Relaxed surfaces of Sr2RuO4 (I4/mmm)

Miller indices refer to the conventional cell with roughly a = 3.9 Å, c = 12.7 Å. A slab's termination, or an adsorbate's site, needn't be the most stable one. Unless it was free, the lattice is the bulk crystal's, which may come from another functional.

A (001) slab (8 O, 2 Ru and 4 Sr atoms, net moment 2.4 μB), relaxed in RPBE:
14
Lattice="3.923 0 0 0 3.923 0 0 0 26.1241" pbc="T T F"
O 0 0 7.707
Sr 1.961 1.961 7.931
Ru 0 0 9.788
O 1.961 0 9.787
O 0 1.961 9.787
Sr 1.961 1.961 11.732
O 0 0 11.917
O 1.961 1.961 14.207
Sr 0 0 14.392
O 1.961 0 16.337
O 0 1.961 16.337
Ru 1.961 1.961 16.336
Sr 0 0 18.193
O 1.961 1.961 18.417

A (001) slab with H added as an adsorbate (1 H, 32 O, 8 Ru and 16 Sr atoms, net moment 12.3 μB), relaxed in RPBE with the first 28 atoms held:
57
Lattice="7.846 0 0 0 7.846 0 0 0 26.1241" pbc="T T F"
O 0 0 6.457
O 3.923 0 6.457
O 0 3.923 6.457
O 3.923 3.923 6.457
Sr 1.961 1.961 6.681
Sr 5.884 1.961 6.681
Sr 1.961 5.884 6.681
Sr 5.884 5.884 6.681
Ru 0 0 8.538
O 1.961 0 8.537
Ru 3.923 0 8.538
O 5.884 0 8.537
O 0 1.961 8.537
O 3.923 1.961 8.537
Ru 0 3.923 8.538
O 1.961 3.923 8.537
Ru 3.923 3.923 8.538
O 5.884 3.923 8.537
O 0 5.884 8.537
O 3.923 5.884 8.537
Sr 1.961 1.961 10.482
Sr 5.884 1.961 10.482
Sr 1.961 5.884 10.482
Sr 5.884 5.884 10.482
O 0 0 10.667
O 3.923 0 10.667
O 0 3.923 10.667
O 3.923 3.923 10.667
O 1.959 1.954 12.966
O 5.898 1.972 12.998
O 1.962 5.894 12.998
O 5.892 5.879 12.982
Sr 3.986 3.93 13.149
Sr 7.834 3.985 13.152
Sr 3.921 7.781 13.151
Sr 7.783 7.844 13.155
Ru 1.962 1.961 14.95
O 5.541 0.005 15.108
Ru 5.882 1.963 15.132
O 6.227 3.924 15.141
O 3.924 5.547 15.116
Ru 1.962 5.885 15.132
Ru 5.891 5.889 15.118
O 0.005 6.232 15.133
O 2.307 0.017 15.205
O 0.015 1.622 15.208
O 3.907 2.313 15.178
O 1.615 3.911 15.179
Sr 7.805 3.946 17.048
Sr 3.983 3.995 17.029
Sr 4 7.799 17.039
Sr 7.826 7.797 17.06
O 5.853 1.953 17.221
O 1.97 5.871 17.22
O 5.878 5.895 17.236
O 1.841 1.944 17.883
H 1.955 1.972 18.848

A (001) slab with H added as an adsorbate (1 H, 32 O, 8 Ru and 16 Sr atoms, net moment 10 μB), relaxed in RPBE with the first 28 atoms held:
57
Lattice="7.846 0 0 0 7.846 0 0 0 26.1241" pbc="T T F"
O 0 0 6.457
O 3.923 0 6.457
O 0 3.923 6.457
O 3.923 3.923 6.457
Sr 1.961 1.961 6.681
Sr 5.884 1.961 6.681
Sr 1.961 5.884 6.681
Sr 5.884 5.884 6.681
Ru 0 0 8.538
O 1.961 0 8.537
Ru 3.923 0 8.538
O 5.884 0 8.537
O 0 1.961 8.537
O 3.923 1.961 8.537
Ru 0 3.923 8.538
O 1.961 3.923 8.537
Ru 3.923 3.923 8.538
O 5.884 3.923 8.537
O 0 5.884 8.537
O 3.923 5.884 8.537
Sr 1.961 1.961 10.482
Sr 5.884 1.961 10.482
Sr 1.961 5.884 10.482
Sr 5.884 5.884 10.482
O 0 0 10.667
O 3.923 0 10.667
O 0 3.923 10.667
O 3.923 3.923 10.667
O 1.961 1.961 12.931
O 5.884 5.884 12.948
O 5.884 1.961 12.966
O 1.961 5.884 12.966
Sr 3.961 3.961 13.147
Sr 7.808 3.961 13.147
Sr 3.961 7.808 13.147
Sr 7.808 7.808 13.147
Ru 1.961 1.961 14.91
O 5.884 0.006 15.096
Ru 5.884 1.961 15.109
O 5.884 3.917 15.096
O 0.006 5.884 15.096
Ru 1.961 5.884 15.109
O 3.917 5.884 15.096
Ru 5.884 5.884 15.095
O 1.961 0.019 15.194
O 0.019 1.961 15.194
O 3.904 1.961 15.194
O 1.961 3.904 15.194
Sr 3.965 3.965 16.968
Sr 7.804 3.965 16.968
Sr 3.965 7.804 16.968
Sr 7.804 7.804 16.968
O 5.884 1.961 17.2
O 1.961 5.884 17.2
O 5.884 5.884 17.214
O 1.961 1.961 17.843
H 1.961 1.961 18.816

A (001) slab (32 O, 8 Ru and 16 Sr atoms, net moment 13.6 μB), relaxed in RPBE with the first 28 atoms held:
56
Lattice="7.846 0 0 0 7.846 0 0 0 26.1241" pbc="T T F"
O 0 0 6.457
O 3.923 0 6.457
O 0 3.923 6.457
O 3.923 3.923 6.457
Sr 1.961 1.961 6.681
Sr 5.884 1.961 6.681
Sr 1.961 5.884 6.681
Sr 5.884 5.884 6.681
Ru 0 0 8.538
O 1.961 0 8.537
Ru 3.923 0 8.538
O 5.884 0 8.537
O 0 1.961 8.537
O 3.923 1.961 8.537
Ru 0 3.923 8.538
O 1.961 3.923 8.537
Ru 3.923 3.923 8.538
O 5.884 3.923 8.537
O 0 5.884 8.537
O 3.923 5.884 8.537
Sr 1.961 1.961 10.482
Sr 5.884 1.961 10.482
Sr 1.961 5.884 10.482
Sr 5.884 5.884 10.482
O 0 0 10.667
O 3.923 0 10.667
O 0 3.923 10.667
O 3.923 3.923 10.667
O 1.965 1.958 12.999
O 5.879 1.966 13
O 1.957 5.889 13
O 5.888 5.881 13.002
Sr 3.921 3.916 13.145
Sr 7.842 3.921 13.145
Sr 3.916 7.842 13.145
Sr 7.843 7.842 13.145
O 5.521 -0.001 15.117
O 7.844 1.6 15.119
Ru 1.959 1.961 15.117
Ru 5.883 1.961 15.12
O 3.921 2.321 15.133
O 1.599 3.922 15.12
O 6.244 3.922 15.129
O 3.921 5.522 15.117
Ru 1.96 5.883 15.12
Ru 5.882 5.884 15.122
O 7.844 6.245 15.13
O 2.32 7.845 15.132
Sr 0.012 0.005 17.027
Sr 3.931 0.012 17.027
Sr 0.005 3.918 17.027
Sr 3.919 3.932 17.027
O 1.949 1.963 17.196
O 5.888 1.953 17.194
O 1.963 5.876 17.193
O 5.872 5.887 17.19
